Relaxed structures from a DFT study of interstitial H near the interface of Al2SiO5 on GaN(0001)

They can include metastable forms and reference structures, such as a clean host or a free molecule. Learned potentials proposed many of the starting structures, and made any amorphous part.

A periodic cell (Al30Ga75H5N75O76Si15, net moment 1 μB), relaxed in r2SCAN:
276
Lattice="11.4785 0 0 -0.4415 11.47 0 0.5053 -0.5656 23.5528" pbc="T T T"
N 3.603 0.919 0.004
N 10.289 7.851 0.048
N 7.245 8.61 0.028
N 1.006 10.133 0.022
N 0.477 1.667 0.052
N 2.704 3.973 0.062
N 8.079 5.556 0.064
N 9.387 10.873 0.061
Ga 8.465 0.727 0.49
Ga 5.398 1.495 0.483
Ga 7.575 3.738 0.538
Ga 3.646 7.536 0.525
Ga 2.269 2.196 0.643
Ga 10.686 3.017 0.618
Ga 4.516 4.522 0.566
Ga 1.421 5.3 0.61
Ga 9.881 6.009 0.593
Ga 6.703 6.831 0.612
Ga 0.592 8.33 0.642
Ga 5.856 9.836 0.551
Ga 2.83 10.551 0.573
Ga 8.942 9.082 0.71
Ga -0.323 11.37 0.689
N 8.485 0.691 2.477
N 5.409 1.444 2.467
N 7.603 3.744 2.508
N 4.518 4.502 2.54
N 3.623 7.561 2.522
N 5.855 9.882 2.518
N 2.766 10.615 2.54
N 2.331 2.2 2.578
N 10.696 2.992 2.57
N 1.432 5.296 2.566
N 9.829 6.043 2.555
N 6.729 6.813 2.571
N 0.569 8.332 2.578
N 8.955 9.103 2.629
N -0.331 11.379 2.615
Ga 0.57 1.721 3.102
Ga 6.726 0.185 3.161
Ga 3.663 0.915 3.173
Ga 8.914 2.474 3.163
Ga 5.838 3.228 3.152
Ga 2.76 4.008 3.172
Ga 11.147 4.779 3.199
Ga 8.05 5.53 3.174
Ga 4.953 6.291 3.162
Ga 1.893 7.062 3.221
Ga 10.28 7.817 3.222
Ga 7.161 8.594 3.197
Ga 4.09 9.337 3.167
Ga 1.016 10.11 3.221
Ga 9.36 10.894 3.213
H 10.941 1.31 4.843
N 6.726 0.18 5.128
N 3.614 0.917 5.141
N 0.392 1.661 5.129
N 8.932 2.47 5.133
N 5.824 3.224 5.114
N 2.718 3.967 5.139
N 8.047 5.523 5.135
N 4.944 6.281 5.124
N 4.082 9.344 5.135
N 11.144 4.795 5.151
N 1.881 7.05 5.17
N 10.272 7.838 5.173
N 7.159 8.589 5.152
N 1.014 10.088 5.177
N 9.386 10.894 5.177
Ga 8.48 0.689 5.808
Ga 5.396 1.448 5.776
Ga 2.375 2.212 5.831
Ga 10.63 3.098 5.85
Ga 7.582 3.74 5.766
Ga 4.507 4.506 5.768
Ga 1.434 5.276 5.802
Ga 9.804 6.061 5.782
Ga 6.705 6.795 5.767
Ga 3.651 7.563 5.797
Ga 0.567 8.308 5.833
Ga 8.917 9.091 5.799
Ga 5.835 9.862 5.79
Ga 2.772 10.598 5.828
Ga 11.158 11.222 5.924
N 5.37 1.457 7.723
N 7.592 3.73 7.721
N 4.49 4.503 7.721
N 1.43 5.271 7.747
N 9.826 6.039 7.726
N 6.698 6.792 7.719
N 3.643 7.558 7.744
N 5.824 9.865 7.744
N 11.567 -0.116 7.838
N 8.495 0.684 7.754
N 2.281 2.19 7.766
N 10.688 2.986 7.764
N 0.567 8.35 7.788
N 8.927 9.09 7.754
N 2.745 10.605 7.791
Ga 8.045 5.532 8.316
Ga 6.708 0.192 8.35
Ga 3.636 0.908 8.421
Ga 0.507 1.691 8.414
Ga 8.918 2.471 8.395
Ga 5.812 3.243 8.367
Ga 2.743 4.002 8.402
Ga 11.15 4.774 8.388
Ga 4.94 6.273 8.405
Ga 1.892 7.053 8.404
Ga 10.271 7.823 8.38
Ga 7.149 8.573 8.367
Ga 4.073 9.318 8.437
Ga 1.003 10.116 8.515
Ga 9.33 10.855 8.457
N 8.069 5.545 10.243
N 6.704 0.223 10.272
N 5.807 3.26 10.314
N 11.163 4.753 10.331
N 1.896 7.046 10.337
N 10.305 7.81 10.318
N 7.139 8.561 10.306
N 3.63 0.907 10.389
N 0.493 1.685 10.371
N 8.94 2.486 10.35
N 2.734 3.995 10.367
N 4.933 6.251 10.364
N 4.068 9.291 10.39
N 9.301 10.848 10.432
N 0.979 10.16 10.519
Ga 5.397 1.462 10.944
Ga 2.28 2.196 10.899
Ga 7.589 3.793 10.862
Ga 9.823 6.038 10.872
Ga 6.71 6.773 10.898
Ga 5.842 9.878 10.902
Ga 8.428 0.708 10.98
Ga 10.69 3.002 10.996
Ga 1.432 5.293 10.979
Ga 0.581 8.31 10.968
Ga 8.9 9.006 11.027
Ga 11.481 -0.073 11.074
Ga 4.495 4.501 11.053
Ga 3.641 7.516 11.127
Ga 2.818 10.582 11.136
H 8.987 8.62 12.503
O 6.021 10.35 12.608
O 7.562 3.835 12.71
O 9.787 5.678 12.718
O 6.833 6.41 12.686
O 8.341 1.089 12.846
O 5.446 1.816 12.804
O 2.226 2.091 12.76
O 0.971 8.167 12.778
O 11.082 0.375 12.924
O 11.093 3.158 12.901
O 4.152 4.162 12.925
O 1.184 5.451 12.88
O 3.573 7.071 12.908
O 3.319 10.427 12.9
Al 7.102 2.264 13.414
Al 0.61 1.781 13.53
Al 11.135 4.834 13.503
Al 8.182 5.432 13.518
Al 3.86 2.243 13.613
Al 2.148 6.665 13.801
Al 9.499 0.19 13.899
O 8.137 10.099 14.025
Si 6.449 10.086 14.1
Si 0.552 8.824 14.199
Al 6.342 7.05 14.289
O 1.331 10.213 14.444
Si 2.873 10.797 14.389
Si 4.272 4.769 14.456
O 10.491 8.887 14.475
O 8.119 7.038 14.629
O 5.935 8.659 14.632
O 3.456 0.895 14.654
O 8.75 4.48 14.891
O 5.556 5.602 14.856
Al 8.832 8.635 14.853
O 7.105 2.411 15.083
O 4.083 3.255 15.145
O 2.945 5.518 15.111
O 1.156 7.549 15.103
O 6.468 -0.268 15.156
O 0.786 1.741 15.204
O 11.193 5.25 15.278
O 9.727 0.765 15.476
O 3.551 10.28 15.852
Si 9.76 4.763 16.041
Al 0.095 6.761 16.447
O 8.635 9.235 16.428
Al 5.611 -0.363 16.65
Al 1.063 0.834 16.583
Si 6.67 2.45 16.577
O 5.303 1.532 16.845
Al 3.625 2.411 16.759
O 10.105 3.378 16.872
O 0.756 10.587 16.879
Al 9.492 1.386 17.018
O 1.773 3.522 16.982
Al 2.779 5.056 16.974
O 9.695 6.123 16.964
O 6.61 3.905 17.219
O 2.688 0.988 17.313
O 1.461 6.188 17.431
O 11.155 8.156 17.415
Al 2.656 10.648 17.4
O 7.771 1.614 17.522
Al 0.238 3.252 17.717
O 3.891 6.624 17.69
O 6.71 6.798 17.724
O 6.531 10.139 17.75
O 4.009 3.898 17.755
Si 8.144 9.712 17.834
O 11.31 1.401 17.891
Si 0.388 9.434 17.977
O 9.363 -0.269 18.235
Al 8.428 6.749 18.228
O 2.024 9.069 18.198
O 4.212 10.82 18.218
Al 2.413 7.339 18.447
Si 5.322 6.911 18.517
Al 5.566 4.092 18.593
O 8.434 8.457 18.832
O 11.318 4.111 19.18
Al 5.446 10.075 19.213
O 11.24 10.203 19.215
Al 10.746 0.158 19.254
O 8.817 5.315 19.268
O 4.966 8.315 19.276
Al 7.54 1.728 19.376
O 9.165 2.545 19.434
O 5.389 5.596 19.544
O 6.203 2.821 19.63
Si 9.75 4.094 19.66
O 7.094 0.08 19.95
O 2.069 6.974 20.05
O 10.683 0.905 20.903
O 5.36 10.028 21.077
O 1.751 -0.368 21.291
O 7.666 1.969 21.332
O 1.42 2.568 21.288
O 10.107 3.816 21.288
O 2.332 4.729 21.281
O 9.394 7.307 21.282
O 6.365 7.497 21.33
O 2.942 9.054 21.344
O 8.053 9.864 21.331
O 4.613 2.607 21.401
O 0.275 6.022 21.449
O 0.242 8.648 21.436
Al 9.434 2.141 21.533
Si 6.243 2.933 21.501
Al 0.459 4.235 21.534
O 6.704 4.475 21.488
Al 5.681 5.876 21.494
Si 2.433 6.355 21.484
O 4.062 6.68 21.49
Al 4.619 8.438 21.509
Si 6.765 10.808 21.468
Al 0.836 0.993 21.746
Al 7.939 8.145 21.678
Al 3.054 3.21 21.768
Si 10.879 7.318 21.841
Si 1.53 9.592 21.798
H 4.068 0.348 22.536
H 8.545 5.001 22.597
H 9.889 10.23 22.595
N 7.189 -0.339 23.242
N 9.469 1.935 23.423
N 6.319 2.693 23.406
N 2.321 6.523 23.353
N 11.699 4.176 23.487
N 5.484 5.719 23.516
N 4.64 8.736 23.479

A periodic cell (Al30Ga75H5N75O76Si15, charge -1), relaxed in r2SCAN:
276
Lattice="11.4785 0 0 -0.4415 11.47 0 0.5053 -0.5656 23.5528" pbc="T T T"
N 3.598 0.917 0.017
N 0.477 1.662 0.042
N 7.233 8.607 0.029
N 1 10.133 0.027
N 2.699 3.97 0.072
N 8.08 5.559 0.06
N 10.289 7.84 0.051
N 9.385 10.866 0.054
Ga 8.463 0.721 0.488
Ga 5.392 1.492 0.499
Ga 7.57 3.74 0.534
Ga 3.639 7.533 0.548
Ga 10.693 3.001 0.639
Ga 4.51 4.517 0.579
Ga 1.417 5.293 0.637
Ga 9.88 6 0.615
Ga 6.698 6.827 0.622
Ga 5.85 9.834 0.57
Ga 2.817 10.554 0.601
Ga 2.258 2.192 0.671
Ga 0.587 8.333 0.661
Ga 8.937 9.072 0.705
Ga -0.328 11.377 0.704
N 8.475 0.683 2.453
N 5.41 1.442 2.474
N 7.589 3.751 2.486
N 4.512 4.501 2.543
N 3.615 7.562 2.536
N 5.849 9.883 2.53
N 2.319 2.195 2.583
N 10.695 2.973 2.569
N 1.423 5.292 2.583
N 9.832 6.026 2.567
N 6.721 6.809 2.573
N 0.562 8.336 2.59
N 8.946 9.074 2.609
N 2.754 10.617 2.558
N -0.344 11.376 2.61
Ga 8.904 2.473 3.146
Ga 6.737 0.19 3.191
Ga 3.656 0.924 3.198
Ga 0.551 1.701 3.22
Ga 5.836 3.229 3.161
Ga 2.754 3.996 3.195
Ga 11.139 4.744 3.24
Ga 8.046 5.524 3.181
Ga 4.947 6.288 3.175
Ga 1.879 7.061 3.242
Ga 10.275 7.805 3.234
Ga 7.158 8.591 3.206
Ga 4.079 9.344 3.188
Ga 9.35 10.877 3.196
Ga 0.992 10.125 3.262
N 6.767 0.191 5.147
N 0.634 1.716 5.122
N 8.873 2.511 5.062
N 5.822 3.237 5.119
N 8.043 5.537 5.138
N 4.944 6.295 5.131
N 4.071 9.358 5.148
N 9.346 10.8 5.1
N 3.664 0.927 5.154
N 2.754 4.005 5.151
N 11.136 4.711 5.18
N 1.862 7.063 5.186
N 10.274 7.799 5.178
N 7.144 8.583 5.155
N 0.961 10.148 5.205
Ga 7.59 3.746 5.749
Ga 8.607 0.715 5.828
Ga 5.426 1.446 5.777
Ga 2.344 2.214 5.793
Ga 10.669 2.852 5.823
Ga 4.51 4.515 5.771
Ga 1.415 5.259 5.796
Ga 9.829 6.006 5.78
Ga 6.704 6.801 5.769
Ga 3.639 7.572 5.795
Ga 0.549 8.36 5.83
Ga 8.923 9.07 5.78
Ga 5.841 9.885 5.787
Ga 2.737 10.625 5.819
Ga 11.485 -0.002 5.862
H 10.261 1.19 6.468
N 5.373 1.462 7.732
N 7.604 3.73 7.716
N 4.504 4.51 7.728
N 1.443 5.279 7.75
N 9.831 6.048 7.73
N 6.705 6.795 7.723
N 3.647 7.561 7.745
N 8.931 9.097 7.746
N 5.821 9.861 7.748
N 8.448 0.671 7.805
N 2.3 2.202 7.776
N 10.71 3.025 7.8
N 0.573 8.349 7.791
N 2.754 10.61 7.792
N 11.597 -0.129 7.86
Ga 8.055 5.53 8.306
Ga 6.692 0.188 8.363
Ga 3.632 0.923 8.405
Ga 0.51 1.693 8.397
Ga 8.944 2.464 8.373
Ga 5.826 3.244 8.355
Ga 2.75 3.999 8.387
Ga 11.158 4.783 8.377
Ga 4.946 6.279 8.398
Ga 1.894 7.055 8.391
Ga 10.273 7.833 8.365
Ga 7.158 8.582 8.357
Ga 4.072 9.324 8.425
Ga 9.349 10.875 8.431
Ga 1.005 10.122 8.491
N 8.073 5.549 10.241
N 6.693 0.221 10.294
N 8.943 2.491 10.348
N 5.813 3.263 10.311
N 11.17 4.769 10.337
N 1.901 7.053 10.333
N 10.308 7.819 10.313
N 7.143 8.567 10.302
N 3.631 0.914 10.385
N 0.5 1.692 10.377
N 2.741 4.002 10.365
N 4.938 6.258 10.363
N 4.068 9.296 10.385
N 9.303 10.851 10.428
N 0.986 10.162 10.522
Ga 5.393 1.467 10.94
Ga 2.283 2.203 10.888
Ga 7.596 3.793 10.85
Ga 9.828 6.047 10.861
Ga 6.717 6.779 10.889
Ga 5.841 9.877 10.9
Ga 8.431 0.713 10.96
Ga 10.696 3.01 10.973
Ga 4.5 4.505 11.038
Ga 1.438 5.3 10.966
Ga 0.586 8.317 10.957
Ga 8.905 9.016 11.017
Ga 11.485 -0.068 11.051
Ga 3.643 7.523 11.117
Ga 2.818 10.591 11.121
H 8.993 8.625 12.495
O 6 10.302 12.622
O 7.56 3.839 12.704
O 9.788 5.684 12.714
O 6.834 6.42 12.683
O 8.332 1.085 12.839
O 5.443 1.82 12.805
O 2.229 2.097 12.757
O 0.97 8.165 12.777
O 11.08 0.375 12.916
O 11.093 3.162 12.896
O 4.158 4.17 12.916
O 1.194 5.454 12.874
O 3.577 7.087 12.904
O 3.311 10.456 12.893
Al 7.101 2.267 13.407
Al 0.607 1.782 13.514
Al 11.142 4.838 13.484
Al 8.182 5.435 13.504
Al 3.858 2.249 13.606
Al 2.148 6.675 13.789
Al 9.497 0.192 13.885
O 8.135 10.1 14.022
Si 6.448 10.076 14.111
Si 0.553 8.826 14.196
Al 6.35 7.052 14.29
Si 4.273 4.776 14.446
O 1.331 10.216 14.441
Si 2.87 10.809 14.384
O 10.494 8.893 14.48
O 8.127 7.042 14.624
O 3.453 0.908 14.663
O 5.948 8.654 14.672
Al 8.833 8.64 14.849
O 8.728 4.486 14.887
O 5.558 5.606 14.852
O 7.097 2.408 15.079
O 4.083 3.263 15.138
O 2.947 5.525 15.102
O 1.155 7.551 15.102
O 6.466 -0.27 15.159
O 0.777 1.726 15.191
O 11.185 5.249 15.265
O 9.716 0.756 15.471
O 3.547 10.283 15.847
Si 9.752 4.759 16.026
Al 0.094 6.753 16.441
O 8.635 9.241 16.424
Al 1.051 0.814 16.568
Si 6.658 2.445 16.572
Al 5.606 -0.364 16.65
Al 3.607 2.405 16.742
O 5.29 1.528 16.838
O 10.098 3.363 16.838
O 1.774 3.515 16.948
O 0.751 10.569 16.873
Al 9.48 1.386 17.01
Al 2.781 5.053 16.961
O 9.693 6.112 16.96
O 6.596 3.899 17.217
O 2.673 0.979 17.306
O 1.461 6.181 17.424
O 11.151 8.143 17.418
Al 2.651 10.641 17.396
O 7.758 1.606 17.518
Al 11.713 3.241 17.678
O 3.888 6.612 17.681
O 6.71 6.783 17.721
O 3.997 3.886 17.752
Si 8.141 9.708 17.833
O 6.528 10.138 17.754
O 11.305 1.392 17.874
Si 0.383 9.422 17.977
O 9.355 -0.272 18.238
Al 8.427 6.737 18.227
O 2.02 9.059 18.197
O 4.206 10.814 18.217
Al 2.413 7.327 18.449
Si 5.32 6.901 18.511
Al 5.552 4.082 18.594
O 8.433 8.447 18.823
O 11.311 4.111 19.125
Al 10.742 0.159 19.248
Al 5.438 10.064 19.213
O 11.232 10.2 19.208
O 8.818 5.306 19.268
O 4.963 8.308 19.252
Al 7.538 1.727 19.38
O 9.167 2.539 19.408
O 5.377 5.589 19.541
O 6.196 2.814 19.628
Si 9.761 4.083 19.641
O 7.082 0.082 19.962
O 2.069 6.96 20.051
O 10.683 0.904 20.897
O 5.35 10.016 21.075
O 1.745 -0.378 21.283
O 7.674 1.985 21.324
O 1.418 2.566 21.289
O 10.127 3.803 21.267
O 2.329 4.726 21.297
O 9.39 7.305 21.288
O 6.354 7.495 21.329
O 2.933 9.045 21.347
O 8.04 9.853 21.324
O 4.607 2.608 21.399
O 0.239 8.64 21.438
Al 9.441 2.138 21.541
Si 6.239 2.932 21.509
O 6.693 4.476 21.486
Al 5.67 5.875 21.506
O 0.273 6.015 21.451
Si 2.425 6.352 21.495
O 4.055 6.681 21.496
Al 4.608 8.437 21.541
Si 6.754 10.798 21.473
Al 0.463 4.23 21.571
Al 0.837 0.988 21.747
Al 7.929 8.138 21.686
Al 3.05 3.205 21.783
Si 1.524 9.588 21.808
Si 10.876 7.31 21.85
H 4.061 0.342 22.549
H 8.553 5.016 22.593
H 9.895 10.223 22.588
N 7.181 -0.342 23.24
N 9.469 1.933 23.422
N 6.313 2.689 23.401
N 2.315 6.521 23.365
N 11.696 4.168 23.501
N 5.476 5.718 23.521
N 4.63 8.737 23.495

A periodic cell (Al30Ga75H5N75O76Si15, charge -1), relaxed in r2SCAN:
276
Lattice="11.4785 0 0 -0.4415 11.47 0 0.5053 -0.5656 23.5528" pbc="T T T"
N 3.587 0.921 0.04
N 0.476 1.69 0.031
N 10.278 7.856 0.032
N 7.216 8.608 0.013
N 0.99 10.143 0.008
N 9.379 10.88 0.047
N 2.7 3.969 0.078
N 8.084 5.559 0.085
Ga 8.466 0.719 0.529
Ga 5.385 1.494 0.506
Ga 3.639 7.535 0.547
Ga 7.578 3.741 0.566
Ga 4.511 4.52 0.581
Ga 1.419 5.298 0.632
Ga 9.883 6.033 0.64
Ga 6.698 6.83 0.625
Ga 0.593 8.327 0.618
Ga 5.836 9.834 0.567
Ga 2.793 10.553 0.626
Ga 2.247 2.198 0.691
Ga 10.693 3.016 0.656
Ga 8.92 9.086 0.69
Ga -0.332 11.401 0.683
N 8.491 0.672 2.5
N 5.397 1.441 2.484
N 7.607 3.746 2.527
N 3.639 7.553 2.536
N 0.63 8.271 2.508
N 5.817 9.885 2.529
N 0.109 0.002 2.568
N 2.309 2.202 2.614
N 10.689 3.013 2.598
N 4.519 4.496 2.551
N 1.44 5.278 2.581
N 9.841 6.092 2.591
N 6.72 6.8 2.58
N 8.862 9.088 2.575
N 2.707 10.605 2.579
Ga 6.732 0.183 3.17
Ga 3.632 0.903 3.198
Ga 0.534 1.732 3.238
Ga 8.92 2.455 3.175
Ga 5.841 3.225 3.164
Ga 2.761 3.994 3.197
Ga 11.137 4.803 3.219
Ga 8.072 5.544 3.185
Ga 4.957 6.282 3.176
Ga 1.903 7.048 3.217
Ga 7.13 8.593 3.192
Ga 4.049 9.349 3.182
Ga 10.31 7.953 3.272
Ga 0.87 10.077 3.277
Ga 9.437 10.821 3.256
H 10.737 9.587 3.897
N 6.718 0.186 5.139
N 8.925 2.47 5.14
N 5.836 3.233 5.128
N 8.046 5.521 5.149
N 4.951 6.291 5.139
N 3.64 0.938 5.163
N 0.543 1.69 5.195
N 2.748 3.99 5.161
N 11.15 4.75 5.171
N 1.871 7.065 5.176
N 10.261 7.777 5.247
N 7.166 8.594 5.157
N 4.086 9.35 5.152
N 9.343 10.916 5.221
N 1.045 10.136 5.253
Ga 11.58 -0.103 5.833
Ga 8.474 0.702 5.805
Ga 5.394 1.458 5.777
Ga 2.313 2.206 5.809
Ga 10.693 2.969 5.786
Ga 7.599 3.74 5.764
Ga 4.514 4.511 5.772
Ga 1.434 5.276 5.793
Ga 9.816 6.012 5.799
Ga 6.716 6.804 5.767
Ga 3.644 7.571 5.793
Ga 0.552 8.35 5.832
Ga 8.942 9.098 5.798
Ga 5.842 9.866 5.787
Ga 2.786 10.626 5.84
N 5.383 1.464 7.734
N 10.7 2.973 7.746
N 7.601 3.734 7.728
N 4.505 4.512 7.731
N 1.438 5.275 7.75
N 6.707 6.799 7.726
N 3.648 7.564 7.747
N 11.57 -0.096 7.813
N 8.492 0.695 7.765
N 2.307 2.203 7.789
N 9.831 6.023 7.751
N 0.574 8.355 7.8
N 8.932 9.093 7.765
N 5.832 9.869 7.75
N 2.765 10.619 7.814
Ga 8.049 5.533 8.317
Ga 6.715 0.197 8.35
Ga 3.645 0.926 8.419
Ga 0.525 1.694 8.398
Ga 8.937 2.477 8.378
Ga 5.824 3.249 8.362
Ga 2.754 4.005 8.39
Ga 11.157 4.753 8.365
Ga 4.947 6.283 8.399
Ga 1.893 7.058 8.394
Ga 10.277 7.82 8.364
Ga 7.159 8.582 8.365
Ga 4.079 9.326 8.434
Ga 9.349 10.869 8.426
Ga 0.998 10.137 8.472
N 8.071 5.55 10.248
N 6.709 0.227 10.278
N 8.948 2.494 10.345
N 5.814 3.265 10.315
N 11.171 4.753 10.322
N 1.901 7.053 10.334
N 10.309 7.813 10.311
N 7.144 8.569 10.311
N 3.638 0.917 10.395
N 0.503 1.692 10.37
N 2.743 4.005 10.366
N 4.939 6.26 10.365
N 4.074 9.297 10.391
N 9.308 10.857 10.418
N 0.981 10.17 10.503
Ga 5.403 1.468 10.941
Ga 2.287 2.206 10.89
Ga 7.597 3.796 10.854
Ga 9.832 6.04 10.854
Ga 6.716 6.781 10.895
Ga 0.584 8.321 10.948
Ga 5.846 9.884 10.903
Ga 8.439 0.715 10.965
Ga 10.698 3.005 10.983
Ga 4.501 4.508 11.044
Ga 1.437 5.3 10.963
Ga 8.911 9.017 11.013
Ga 11.487 -0.066 11.054
Ga 3.643 7.524 11.121
Ga 2.818 10.59 11.12
H 9.014 8.652 12.494
O 6.003 10.347 12.615
O 7.566 3.839 12.705
O 9.79 5.681 12.708
O 6.833 6.416 12.687
O 8.343 1.093 12.839
O 5.45 1.821 12.803
O 2.23 2.102 12.756
O 0.963 8.176 12.767
O 11.083 0.378 12.914
O 11.095 3.161 12.896
O 4.16 4.17 12.919
O 1.189 5.456 12.869
O 3.572 7.084 12.904
O 3.307 10.435 12.89
Al 7.105 2.269 13.409
Al 0.612 1.783 13.519
Al 11.14 4.839 13.488
Al 8.186 5.438 13.505
Al 3.863 2.247 13.607
Al 2.148 6.669 13.793
Al 9.5 0.195 13.894
O 8.134 10.105 14.017
Si 6.446 10.088 14.103
Si 0.549 8.828 14.19
Al 6.35 7.052 14.292
O 1.329 10.216 14.44
Si 2.871 10.801 14.382
Si 4.273 4.774 14.451
O 10.491 8.899 14.477
O 3.457 0.899 14.647
O 8.127 7.048 14.623
O 5.941 8.659 14.64
O 8.736 4.49 14.884
O 5.555 5.608 14.856
Al 8.832 8.647 14.852
O 7.095 2.413 15.079
O 4.08 3.261 15.139
O 2.945 5.524 15.103
O 1.151 7.55 15.093
O 6.466 -0.268 15.162
O 0.783 1.729 15.193
O 11.188 5.251 15.265
O 9.718 0.765 15.477
O 3.546 10.281 15.846
Si 9.756 4.761 16.028
Al 0.093 6.757 16.443
O 8.628 9.259 16.42
Al 1.05 0.818 16.573
Si 6.655 2.446 16.573
Al 5.608 -0.359 16.655
O 5.286 1.532 16.835
Al 3.606 2.413 16.753
O 10.104 3.365 16.835
O 0.754 10.573 16.871
Al 9.478 1.393 17.02
O 1.777 3.52 16.956
Al 2.783 5.06 16.971
O 9.696 6.115 16.96
O 6.596 3.901 17.215
O 2.675 0.983 17.303
O 1.462 6.19 17.424
O 11.148 8.152 17.409
Al 2.65 10.643 17.396
O 7.75 1.602 17.514
Al 11.715 3.244 17.685
O 3.889 6.612 17.681
O 6.714 6.787 17.716
O 4.001 3.892 17.756
Si 8.139 9.717 17.834
O 6.526 10.147 17.757
O 11.309 1.395 17.878
Si 0.381 9.428 17.976
O 9.352 -0.264 18.242
Al 8.429 6.737 18.234
O 2.017 9.063 18.198
O 4.204 10.821 18.217
Si 5.324 6.906 18.508
Al 2.417 7.334 18.453
Al 5.559 4.086 18.597
O 8.434 8.452 18.816
O 11.307 4.113 19.129
O 4.961 8.317 19.237
Al 5.435 10.071 19.218
O 11.226 10.207 19.203
Al 10.738 0.166 19.256
O 8.817 5.302 19.267
Al 7.542 1.731 19.382
O 9.168 2.537 19.379
O 5.387 5.594 19.537
O 6.201 2.82 19.632
Si 9.757 4.076 19.643
O 7.074 0.091 19.968
O 2.066 6.954 20.05
O 10.678 0.909 20.905
O 5.349 10.021 21.078
O 1.739 -0.369 21.27
O 7.684 1.993 21.326
O 1.42 2.575 21.278
O 10.12 3.788 21.268
O 2.332 4.726 21.293
O 9.379 7.319 21.268
O 6.35 7.505 21.314
O 2.93 9.051 21.33
O 8.037 9.865 21.322
O 4.616 2.619 21.409
O 0.242 6.007 21.433
O 0.241 8.637 21.418
Si 6.248 2.94 21.518
O 6.704 4.483 21.49
Al 5.68 5.882 21.504
Si 2.446 6.348 21.488
O 4.067 6.686 21.479
Al 4.601 8.446 21.547
Si 6.751 10.806 21.481
Al 9.443 2.132 21.577
Al 0.457 4.237 21.575
Al 0.841 1.001 21.741
Al 7.922 8.147 21.678
Al 3.052 3.206 21.787
Si 10.865 7.312 21.832
Si 1.519 9.593 21.794
H 4.041 0.341 22.573
H 8.562 5.005 22.617
H 9.871 10.25 22.58
N 7.178 -0.337 23.25
N 2.323 6.515 23.336
N 6.322 2.693 23.414
N 9.468 1.933 23.453
N 11.69 4.183 23.511
N 5.476 5.72 23.519
N 4.613 8.742 23.497
